Relaxed structures from a DFT study of H2Se adsorbed on bare CoSi2(111), ending in a Si-Co-Si trilayer

They can include metastable forms and reference structures, such as a clean host or a free molecule. Learned potentials proposed many of the starting structures, and made any amorphous part.

A slab (Co27H2SeSi54), relaxed in r2SCAN+rVV10 with the first 27 atoms held:
84
Lattice="11.2586 0 0 -5.6293 9.7502 0 0 0 25" pbc="T T F"
Si 0 0 5
Si 3.753 0 5
Si 7.506 0 5
Si -1.876 3.25 5
Si 1.876 3.25 5
Si 5.629 3.25 5
Si -3.753 6.5 5
Si 0 6.5 5
Si 3.753 6.5 5
Co 0 2.167 5.766
Co 3.753 2.167 5.766
Co 7.506 2.167 5.766
Co -1.876 5.417 5.766
Co 1.876 5.417 5.766
Co 5.629 5.417 5.766
Co -3.753 8.667 5.766
Co 0 8.667 5.766
Co 3.753 8.667 5.766
Si 1.876 1.083 6.532
Si 5.629 1.083 6.532
Si 9.382 1.083 6.532
Si 0 4.333 6.532
Si 3.753 4.333 6.532
Si 7.506 4.333 6.532
Si -1.876 7.583 6.532
Si 1.876 7.583 6.532
Si 5.629 7.583 6.532
Si 0.001 2.164 8.032
Si 3.749 2.172 8.041
Si 7.519 2.173 8.041
Si -1.875 5.403 8.043
Si 1.883 5.403 8.042
Si 5.634 5.413 8.039
Si -3.76 8.668 8.042
Si 0.007 8.666 8.048
Si 3.768 8.668 8.042
Co 1.868 1.088 8.834
Co 5.635 1.09 8.843
Co 9.396 1.086 8.836
Co 0.004 4.316 8.836
Co -1.876 7.578 8.845
Co 1.889 7.577 8.844
Co 3.76 4.332 8.854
Co 7.508 4.332 8.855
Co 5.635 7.577 8.854
Si 3.749 0.003 9.572
Si 7.516 0.001 9.583
Si -1.873 3.247 9.641
Si 1.882 3.248 9.641
Si 5.634 3.257 9.649
Si 0.005 6.488 9.576
Si 3.767 6.492 9.648
Si 7.503 6.493 9.647
Si -5.626 9.746 9.64
Si 1.864 1.089 11.124
Si 5.639 1.107 11.14
Si 9.403 1.085 11.126
Si 0.007 4.305 11.126
Si 3.763 4.328 11.149
Si 7.514 4.327 11.149
Si -1.886 7.566 11.147
Si 1.911 7.562 11.142
Si 5.638 7.577 11.149
Co 3.749 0.004 11.843
Co 0.009 6.482 11.849
Co 0.004 0 11.938
Co -1.866 3.24 11.94
Co 1.879 3.243 11.941
Co 1.887 9.747 11.861
Co 5.637 3.247 11.96
Co -3.744 6.496 11.955
Co 3.763 6.494 11.958
Si 0.005 8.662 12.445
Si 0.004 2.163 12.608
Si 3.749 2.157 12.565
Si 7.517 2.156 12.574
Si -1.862 5.407 12.566
Si 1.873 5.41 12.568
Si 5.636 5.414 12.61
Si -3.748 8.675 12.563
Si 3.754 8.672 12.572
Se -0.307 8.523 14.925
H 5.643 0.183 15.226
H 1.07 8.11 15.27

A slab (Co27H2SeSi54), relaxed in r2SCAN+rVV10 with the first 27 atoms held:
84
Lattice="11.2586 0 0 -5.6293 9.7502 0 0 0 25" pbc="T T F"
Si 0 0 5
Si 3.753 0 5
Si 7.506 0 5
Si -1.876 3.25 5
Si 1.876 3.25 5
Si 5.629 3.25 5
Si -3.753 6.5 5
Si 0 6.5 5
Si 3.753 6.5 5
Co 0 2.167 5.766
Co 3.753 2.167 5.766
Co 7.506 2.167 5.766
Co -1.876 5.417 5.766
Co 1.876 5.417 5.766
Co 5.629 5.417 5.766
Co -3.753 8.667 5.766
Co 0 8.667 5.766
Co 3.753 8.667 5.766
Si 1.876 1.083 6.532
Si 5.629 1.083 6.532
Si 9.382 1.083 6.532
Si 0 4.333 6.532
Si 3.753 4.333 6.532
Si 7.506 4.333 6.532
Si -1.876 7.583 6.532
Si 1.876 7.583 6.532
Si 5.629 7.583 6.532
Si 0.003 2.169 8.048
Si 3.758 2.16 8.038
Si 7.503 2.154 8.038
Si -1.871 5.421 8.046
Si 1.871 5.424 8.042
Si 5.629 5.426 8.042
Si -3.728 8.662 8.037
Si 0.001 8.672 8.034
Si 3.732 8.662 8.04
Co 1.886 1.069 8.832
Co 5.631 1.085 8.844
Co 9.379 1.072 8.834
Co 3.754 4.336 8.844
Co 7.506 4.332 8.837
Co 5.634 7.601 8.816
Co 0.002 4.347 8.884
Co -1.852 7.577 8.855
Co 1.858 7.579 8.868
Si 0.002 0.005 9.619
Si 1.885 3.235 9.566
Si 5.624 3.242 9.623
Si 9.378 3.24 9.58
Si -3.75 6.507 9.572
Si 3.759 6.508 9.564
Si -1.868 9.745 9.64
Si 1.873 9.749 9.642
Si 0.006 6.503 9.702
Si 1.889 1.053 11.117
Si 5.628 1.088 11.125
Si 9.382 1.075 11.119
Si 3.755 4.337 11.148
Si 7.46 4.307 11.12
Si -1.863 7.575 11.141
Si 5.648 7.607 11.098
Si 0.001 4.369 11.196
Si 1.856 7.582 11.174
Co 1.871 3.221 11.826
Co 3.778 6.534 11.822
Co 7.498 6.496 11.849
Co 0.005 -0.001 11.925
Co 7.515 0.004 11.947
Co 5.609 3.248 11.937
Co 9.364 3.252 11.862
Co -1.88 9.728 11.948
Co 0.011 6.535 12.077
Si 3.745 2.142 12.549
Si -0.013 2.158 12.5
Si -1.962 5.385 12.526
Si 5.63 5.429 12.514
Si 7.495 2.167 12.563
Si 1.952 5.397 12.574
Si -3.763 8.657 12.566
Si 3.767 8.682 12.55
Si 0.009 8.757 12.569
H 2.158 5.204 14.046
Se -0.694 6.119 14.369
H -1.575 7.287 14.606

A slab (Co27H2SeSi54), relaxed in r2SCAN+rVV10 with the first 27 atoms held:
84
Lattice="11.2586 0 0 -5.6293 9.7502 0 0 0 25" pbc="T T F"
Si 0 0 5
Si 3.753 0 5
Si 7.506 0 5
Si -1.876 3.25 5
Si 1.876 3.25 5
Si 5.629 3.25 5
Si -3.753 6.5 5
Si 0 6.5 5
Si 3.753 6.5 5
Co 0 2.167 5.766
Co 3.753 2.167 5.766
Co 7.506 2.167 5.766
Co -1.876 5.417 5.766
Co 1.876 5.417 5.766
Co 5.629 5.417 5.766
Co -3.753 8.667 5.766
Co 0 8.667 5.766
Co 3.753 8.667 5.766
Si 1.876 1.083 6.532
Si 5.629 1.083 6.532
Si 9.382 1.083 6.532
Si 0 4.333 6.532
Si 3.753 4.333 6.532
Si 7.506 4.333 6.532
Si -1.876 7.583 6.532
Si 1.876 7.583 6.532
Si 5.629 7.583 6.532
Si -0.001 2.193 8.037
Si 3.745 2.181 8.044
Si 7.521 2.173 8.037
Si -1.878 5.409 8.029
Si 1.877 5.412 8.027
Si 5.631 5.413 8.03
Si -3.754 8.646 8.048
Si 0.011 8.649 8.048
Si 3.751 8.65 8.043
Co 1.863 1.086 8.823
Co 5.636 1.08 8.835
Co 9.399 1.085 8.823
Co 3.754 4.346 8.849
Co 7.506 4.332 8.835
Co 0.001 4.357 8.852
Co -1.858 7.562 8.866
Co 1.878 7.559 8.886
Co 5.624 7.567 8.857
Si 3.746 0 9.556
Si 7.521 0.001 9.578
Si -1.873 3.251 9.627
Si 1.875 3.255 9.632
Si 5.633 3.262 9.627
Si 7.506 6.493 9.649
Si 5.63 9.74 9.63
Si 0.007 6.491 9.71
Si 3.763 6.496 9.682
Si 1.87 1.085 11.114
Si 5.645 1.143 11.123
Si 9.401 1.085 11.11
Si -0.019 4.324 11.134
Si 3.764 4.327 11.127
Si 7.509 4.325 11.116
Si -1.848 7.563 11.157
Si 1.871 7.562 11.176
Si 5.624 7.559 11.153
Co 3.763 0.013 11.83
Co 7.51 0.005 11.856
Co 1.865 3.241 11.93
Co 9.39 3.231 11.928
Co 5.627 3.269 11.942
Co -5.621 9.745 11.93
Co -3.733 6.506 11.953
Co 0.015 6.45 12.116
Co 3.759 6.493 12.062
Si -3.742 8.68 12.549
Si -0.004 8.759 12.518
Si -0.001 2.144 12.601
Si 3.748 2.169 12.553
Si 7.508 2.171 12.576
Si 1.913 5.335 12.555
Si -1.941 5.351 12.577
Si 5.688 5.41 12.61
Si 3.763 8.715 12.553
H 3.143 6.076 13.485
Se 0.018 7.322 14.385
H -1.445 7.419 14.609

A slab (Co27H2SeSi54), relaxed in rev-vdW-DF2 with the first 27 atoms held:
84
Lattice="11.3464 0 0 -5.6732 9.8263 0 0 0 25.195" pbc="T T F"
Si 0 0 5.039
Si 3.782 0 5.039
Si 7.564 0 5.039
Si -1.891 3.275 5.039
Si 1.891 3.275 5.039
Si 5.673 3.275 5.039
Si -3.782 6.551 5.039
Si 0 6.551 5.039
Si 3.782 6.551 5.039
Co 0 2.184 5.811
Co 3.782 2.184 5.811
Co 7.565 2.184 5.811
Co -1.891 5.459 5.811
Co 1.891 5.459 5.811
Co 5.673 5.459 5.811
Co -3.782 8.735 5.811
Co 0 8.735 5.811
Co 3.782 8.735 5.811
Si 1.891 1.091 6.583
Si 5.673 1.091 6.583
Si 9.455 1.091 6.583
Si 0 4.367 6.583
Si 3.782 4.367 6.583
Si 7.564 4.367 6.583
Si -1.891 7.642 6.583
Si 1.891 7.642 6.583
Si 5.673 7.642 6.583
Si 0.003 2.206 8.109
Si 3.786 2.183 8.095
Si 7.565 2.183 8.095
Si -1.886 5.458 8.094
Si 1.894 5.457 8.093
Si 5.676 5.456 8.095
Si -3.759 8.72 8.111
Si 0.003 8.73 8.094
Si 3.764 8.721 8.109
Co 1.896 1.09 8.904
Co 5.676 1.087 8.905
Co 9.456 1.091 8.904
Co 3.784 4.365 8.904
Co 7.569 4.367 8.905
Co 5.676 7.639 8.904
Co 0.005 4.396 8.951
Co -1.859 7.624 8.954
Co 1.868 7.623 8.951
Si -1.888 3.274 9.718
Si 1.896 3.273 9.722
Si 5.677 3.273 9.703
Si -3.779 6.548 9.719
Si 3.786 6.547 9.722
Si -5.67 9.824 9.708
Si -1.887 9.825 9.719
Si 1.893 9.824 9.718
Si 0.005 6.547 9.824
Si 1.897 1.09 11.214
Si 5.681 1.111 11.204
Si 9.462 1.088 11.214
Si 3.813 4.349 11.201
Si 7.551 4.35 11.204
Si 5.678 7.638 11.214
Si 0.007 4.388 11.269
Si -1.86 7.624 11.274
Si 1.876 7.626 11.269
Co -1.88 3.264 12.031
Co 1.892 3.263 12.037
Co 5.681 3.271 12.026
Co -3.783 6.556 12.031
Co 3.793 6.555 12.036
Co -5.669 9.823 12.02
Co -1.896 9.823 12.031
Co 1.906 9.822 12.03
Co 0.012 6.543 12.327
Si 0.002 2.159 12.711
Si 3.79 2.185 12.724
Si 7.564 2.183 12.724
Si -1.996 5.393 12.682
Si 2.002 5.395 12.669
Si 5.675 5.45 12.724
Si -3.801 8.745 12.706
Si 3.804 8.744 12.711
Si 0.004 8.858 12.682
Se -0.067 6.587 14.726
H 0.261 5.166 15.116
H 1.327 7.014 15.118

A slab (Co27H2SeSi54), relaxed in vdW-DF2 with the first 27 atoms held:
84
Lattice="11.6053 0 0 -5.8027 10.0505 0 0 0 25.77" pbc="T T F"
Si 0 0 5.154
Si 3.869 0 5.154
Si 7.737 0 5.154
Si -1.934 3.35 5.154
Si 1.934 3.35 5.154
Si 5.802 3.35 5.154
Si -3.869 6.7 5.154
Si 0 6.7 5.154
Si 3.869 6.7 5.154
Co 0 2.234 5.944
Co 3.869 2.234 5.944
Co 7.737 2.234 5.944
Co -1.934 5.584 5.944
Co 1.934 5.584 5.944
Co 5.802 5.584 5.944
Co -3.869 8.934 5.944
Co 0 8.934 5.944
Co 3.869 8.934 5.944
Si 1.934 1.116 6.733
Si 5.802 1.116 6.733
Si 9.671 1.116 6.733
Si 0 4.466 6.733
Si 3.869 4.466 6.733
Si 7.737 4.466 6.733
Si -1.934 7.817 6.733
Si 1.934 7.817 6.733
Si 5.802 7.817 6.733
Si 3.872 2.232 8.274
Si 7.74 2.231 8.274
Si 0.004 2.261 8.29
Si -1.93 5.581 8.273
Si 1.941 5.579 8.27
Si 5.806 5.581 8.274
Si -3.839 8.916 8.291
Si 0.004 8.931 8.273
Si 3.846 8.915 8.29
Co 1.937 1.113 9.109
Co 5.806 1.113 9.111
Co 9.677 1.113 9.108
Co 3.873 4.464 9.111
Co 7.741 4.465 9.111
Co 5.806 7.816 9.109
Co 0.006 4.503 9.168
Co -1.896 7.795 9.172
Co 1.906 7.793 9.168
Si 3.871 0.001 9.95
Si 7.742 0 9.947
Si -1.932 3.345 9.948
Si 5.807 3.347 9.936
Si 7.737 6.697 9.95
Si 1.942 3.344 9.953
Si 3.877 6.696 9.953
Si -5.798 10.047 9.952
Si 0.006 6.697 10.092
Si 1.944 1.113 11.479
Si 5.813 1.135 11.467
Si 9.682 1.11 11.477
Si 3.9 4.448 11.466
Si 7.726 4.448 11.467
Si 0.01 4.499 11.547
Si 1.911 7.792 11.547
Si 5.811 7.811 11.479
Si -1.89 7.791 11.553
Co -1.918 3.337 12.305
Co 1.935 3.337 12.314
Co 5.812 3.344 12.303
Co -3.864 6.706 12.308
Co 3.88 6.706 12.314
Co -5.795 10.046 12.312
Co -1.938 10.043 12.308
Co 1.954 10.043 12.305
Co 0.015 6.691 12.667
Si 0.003 2.2 13.026
Si 3.876 2.235 13.036
Si 7.738 2.232 13.034
Si -2.059 5.502 13.001
Si 2.064 5.508 12.996
Si 5.805 5.576 13.036
Si -3.892 8.947 13.022
Si 3.898 8.947 13.026
Si 0.008 9.082 13.001
Se -0.124 6.771 15.232
H 0.19 5.36 15.644
H 1.256 7.206 15.644

A slab (Co27H2SeSi54), relaxed in RPBE with the first 27 atoms held:
84
Lattice="11.4353 0 0 -5.7177 9.9033 0 0 0 25.3925" pbc="T T F"
Si 0 0 5.079
Si 3.812 0 5.079
Si 7.624 0 5.079
Si -1.905 3.301 5.079
Si 1.905 3.301 5.079
Si 5.717 3.301 5.079
Si -3.812 6.602 5.079
Si 0 6.602 5.079
Si 3.812 6.602 5.079
Co 0 2.201 5.856
Co 3.812 2.201 5.856
Co 7.624 2.201 5.856
Co -1.906 5.502 5.856
Co 1.905 5.502 5.856
Co 5.717 5.502 5.856
Co -3.812 8.803 5.856
Co 0 8.803 5.856
Co 3.812 8.803 5.856
Si 1.905 1.1 6.635
Si 5.717 1.1 6.635
Si 9.529 1.1 6.635
Si 0 4.401 6.635
Si 3.812 4.401 6.635
Si 7.624 4.401 6.635
Si -1.906 7.702 6.635
Si 1.905 7.702 6.635
Si 5.717 7.702 6.635
Si 0.003 2.225 8.174
Si 3.817 2.2 8.159
Si 7.623 2.2 8.159
Si -1.901 5.5 8.156
Si 1.909 5.5 8.155
Si 5.72 5.497 8.159
Si -3.786 8.788 8.176
Si 0.004 8.799 8.156
Si 3.792 8.787 8.174
Co 1.912 1.099 8.971
Co 5.721 1.095 8.973
Co 9.53 1.099 8.97
Co 0.005 4.434 9.023
Co 3.814 4.4 8.972
Co 7.629 4.401 8.973
Co -1.871 7.682 9.025
Co 1.88 7.681 9.023
Co 5.721 7.697 8.971
Si -1.903 3.3 9.785
Si 1.911 3.299 9.789
Si 5.721 3.299 9.771
Si -3.808 6.598 9.786
Si 3.816 6.598 9.789
Si -5.714 9.901 9.77
Si -1.901 9.902 9.786
Si 1.908 9.901 9.785
Si 0.006 6.599 9.901
Si 1.915 1.099 11.299
Si 5.725 1.12 11.29
Si 9.535 1.097 11.298
Si 3.842 4.384 11.288
Si 7.61 4.384 11.29
Si 5.723 7.695 11.299
Si 0.007 4.426 11.36
Si -1.871 7.682 11.364
Si 1.888 7.683 11.359
Co -1.895 3.291 12.116
Co 1.907 3.291 12.123
Co 5.725 3.297 12.111
Co -3.81 6.606 12.118
Co 3.82 6.605 12.123
Co -5.713 9.9 12.097
Co -1.909 9.899 12.118
Co 1.92 9.898 12.116
Co 0.011 6.596 12.461
Si 0.003 2.173 12.773
Si 3.821 2.203 12.792
Si 7.623 2.201 12.791
Si -2.005 5.438 12.757
Si 2.011 5.44 12.751
Si 5.72 5.492 12.792
Si -3.832 8.814 12.768
Si 3.836 8.814 12.773
Si 0.006 8.921 12.757
Se -0.089 6.655 14.894
H 0.235 5.25 15.312
H 1.289 7.087 15.309

A slab (Co27H2SeSi54), relaxed in rev-vdW-DF2 with the first 27 atoms held:
84
Lattice="11.3464 0 0 -5.6732 9.8263 0 0 0 25.195" pbc="T T F"
Si 0 0 5.039
Si 3.782 0 5.039
Si 7.564 0 5.039
Si -1.891 3.275 5.039
Si 1.891 3.275 5.039
Si 5.673 3.275 5.039
Si -3.782 6.551 5.039
Si 0 6.551 5.039
Si 3.782 6.551 5.039
Co 0 2.184 5.811
Co 3.782 2.184 5.811
Co 7.565 2.184 5.811
Co -1.891 5.459 5.811
Co 1.891 5.459 5.811
Co 5.673 5.459 5.811
Co -3.782 8.735 5.811
Co 0 8.735 5.811
Co 3.782 8.735 5.811
Si 1.891 1.091 6.583
Si 5.673 1.091 6.583
Si 9.455 1.091 6.583
Si 0 4.367 6.583
Si 3.782 4.367 6.583
Si 7.564 4.367 6.583
Si -1.891 7.642 6.583
Si 1.891 7.642 6.583
Si 5.673 7.642 6.583
Si -0.002 2.194 8.106
Si 3.788 2.18 8.105
Si 7.566 2.186 8.095
Si -1.889 5.458 8.092
Si 1.895 5.465 8.101
Si 5.683 5.466 8.095
Si -3.771 8.708 8.105
Si 0.009 8.724 8.101
Si 3.771 8.728 8.1
Co 1.893 1.074 8.899
Co 5.68 1.086 8.908
Co 9.455 1.093 8.906
Co 0.004 4.389 8.936
Co 3.789 4.376 8.911
Co 7.57 4.369 8.905
Co -1.871 7.623 8.934
Co 5.67 7.64 8.916
Co 1.886 7.628 8.956
Si -1.889 3.276 9.72
Si 1.897 3.268 9.663
Si 5.686 3.27 9.707
Si -3.779 6.549 9.732
Si 3.788 6.548 9.748
Si -1.883 9.817 9.716
Si 1.897 9.823 9.732
Si 5.67 9.823 9.722
Si 0.004 6.552 9.803
Si 1.893 1.074 11.21
Si 5.692 1.09 11.214
Si 9.458 1.118 11.205
Si 0.002 4.381 11.249
Si 3.84 4.361 11.212
Si 7.565 4.355 11.204
Si -1.876 7.626 11.248
Si 5.667 7.645 11.221
Si 1.89 7.622 11.269
Co -1.878 3.282 12.043
Co 1.914 3.265 11.956
Co 5.692 3.261 12.031
Co -1.895 9.816 12.03
Co 5.666 9.822 12.04
Co 3.797 6.53 12.123
Co 7.549 6.567 12.052
Co 1.916 9.81 12.05
Co -0.03 6.56 12.216
Si 0.011 2.175 12.691
Si 3.794 2.17 12.693
Si 7.575 2.175 12.741
Si -1.987 5.425 12.707
Si 1.951 5.378 12.679
Si 5.717 5.419 12.717
Si -3.796 8.753 12.721
Si -0.002 8.827 12.705
Si 3.801 8.772 12.73
H 3.813 7.234 13.557
Se 0.663 6.145 14.541
H 0.003 4.815 14.754

A slab (Co27H2SeSi54), relaxed in vdW-DF2 with the first 27 atoms held:
84
Lattice="11.6053 0 0 -5.8027 10.0505 0 0 0 25.77" pbc="T T F"
Si 0 0 5.154
Si 3.869 0 5.154
Si 7.737 0 5.154
Si -1.934 3.35 5.154
Si 1.934 3.35 5.154
Si 5.802 3.35 5.154
Si -3.869 6.7 5.154
Si 0 6.7 5.154
Si 3.869 6.7 5.154
Co 0 2.234 5.944
Co 3.869 2.234 5.944
Co 7.737 2.234 5.944
Co -1.934 5.584 5.944
Co 1.934 5.584 5.944
Co 5.802 5.584 5.944
Co -3.869 8.934 5.944
Co 0 8.934 5.944
Co 3.869 8.934 5.944
Si 1.934 1.116 6.733
Si 5.802 1.116 6.733
Si 9.671 1.116 6.733
Si 0 4.466 6.733
Si 3.869 4.466 6.733
Si 7.737 4.466 6.733
Si -1.934 7.817 6.733
Si 1.934 7.817 6.733
Si 5.802 7.817 6.733
Si 3.873 2.228 8.284
Si 7.737 2.239 8.273
Si 0.002 2.251 8.286
Si -1.93 5.582 8.269
Si 1.944 5.586 8.278
Si 5.813 5.594 8.272
Si -3.855 8.905 8.286
Si 0.011 8.922 8.281
Si 3.854 8.93 8.279
Co 1.933 1.098 9.104
Co 5.808 1.11 9.114
Co 9.671 1.123 9.11
Co 0.009 4.495 9.149
Co 3.88 4.473 9.114
Co 7.741 4.473 9.111
Co -1.909 7.796 9.149
Co 5.795 7.819 9.126
Co 1.93 7.798 9.174
Si 1.944 3.341 9.906
Si 5.817 3.344 9.941
Si 11.602 0 9.966
Si -1.932 3.356 9.951
Si -3.868 6.702 9.967
Si 3.875 6.691 9.996
Si -1.93 10.043 9.954
Si 1.94 10.049 9.97
Si 0.004 6.702 10.066
Si 1.933 1.1 11.476
Si 5.826 1.107 11.48
Si 9.673 1.164 11.461
Si 0.01 4.484 11.521
Si 3.938 4.454 11.47
Si 7.739 4.46 11.469
Si -1.911 7.794 11.524
Si 1.936 7.791 11.544
Si 5.786 7.824 11.488
Co 1.961 3.337 12.248
Co 5.83 3.325 12.308
Co -1.918 3.369 12.32
Co 7.713 6.725 12.331
Co -1.941 10.04 12.314
Co 1.97 10.027 12.334
Co 5.786 10.05 12.33
Co 3.881 6.659 12.416
Co -0.023 6.709 12.525
Si 0.012 2.224 13.014
Si 3.881 2.22 13.017
Si 1.997 5.485 13.005
Si 5.855 5.527 13.033
Si -2.051 5.556 13.029
Si -3.891 8.962 13.037
Si -0.006 9.048 13.028
Si 7.751 2.222 13.054
Si 3.891 8.983 13.063
H 3.899 7.493 13.844
Se 0.768 6.29 14.971
H 0.081 4.987 15.234

A slab (Co27H2SeSi54), relaxed in RPBE with the first 27 atoms held:
84
Lattice="11.4353 0 0 -5.7177 9.9033 0 0 0 25.3925" pbc="T T F"
Si 0 0 5.079
Si 3.812 0 5.079
Si 7.624 0 5.079
Si -1.905 3.301 5.079
Si 1.905 3.301 5.079
Si 5.717 3.301 5.079
Si -3.812 6.602 5.079
Si 0 6.602 5.079
Si 3.812 6.602 5.079
Co 0 2.201 5.856
Co 3.812 2.201 5.856
Co 7.624 2.201 5.856
Co -1.906 5.502 5.856
Co 1.905 5.502 5.856
Co 5.717 5.502 5.856
Co -3.812 8.803 5.856
Co 0 8.803 5.856
Co 3.812 8.803 5.856
Si 1.905 1.1 6.635
Si 5.717 1.1 6.635
Si 9.529 1.1 6.635
Si 0 4.401 6.635
Si 3.812 4.401 6.635
Si 7.624 4.401 6.635
Si -1.906 7.702 6.635
Si 1.905 7.702 6.635
Si 5.717 7.702 6.635
Si -0.003 2.213 8.171
Si 3.819 2.198 8.169
Si 7.625 2.204 8.158
Si -1.904 5.5 8.154
Si 1.91 5.508 8.163
Si 5.727 5.508 8.158
Si -3.799 8.775 8.17
Si 0.009 8.794 8.164
Si 3.799 8.795 8.164
Co 1.908 1.084 8.968
Co 5.725 1.096 8.975
Co 9.528 1.102 8.973
Co 0.005 4.426 9.007
Co 3.818 4.411 8.98
Co 7.629 4.404 8.972
Co -1.883 7.681 9.004
Co 1.899 7.687 9.025
Co 5.715 7.699 8.982
Si 1.911 3.295 9.73
Si -1.904 3.302 9.788
Si 5.73 3.297 9.777
Si -3.809 6.6 9.8
Si 3.817 6.6 9.82
Si -1.897 9.894 9.782
Si 1.911 9.9 9.8
Si 5.714 9.899 9.788
Si 0.004 6.604 9.882
Si 1.907 1.083 11.297
Si 5.739 1.099 11.299
Si 9.53 1.127 11.289
Si 0.002 4.418 11.337
Si 3.869 4.398 11.301
Si 7.624 4.39 11.29
Si -1.889 7.685 11.337
Si 5.712 7.704 11.304
Si 1.904 7.682 11.355
Co 1.928 3.294 12.043
Co -1.894 3.31 12.127
Co 5.736 3.288 12.118
Co 7.609 6.618 12.138
Co -1.908 9.893 12.112
Co 1.932 9.887 12.137
Co 5.709 9.898 12.122
Co 3.825 6.582 12.213
Co -0.026 6.61 12.326
Si 0.009 2.19 12.752
Si 3.825 2.186 12.756
Si 7.634 2.192 12.81
Si 1.964 5.426 12.766
Si -1.999 5.47 12.781
Si 5.759 5.466 12.787
Si -3.826 8.822 12.785
Si 3.832 8.832 12.798
Si -0.001 8.892 12.775
H 3.844 7.311 13.646
Se 0.704 6.172 14.671
H 0.038 4.853 14.892
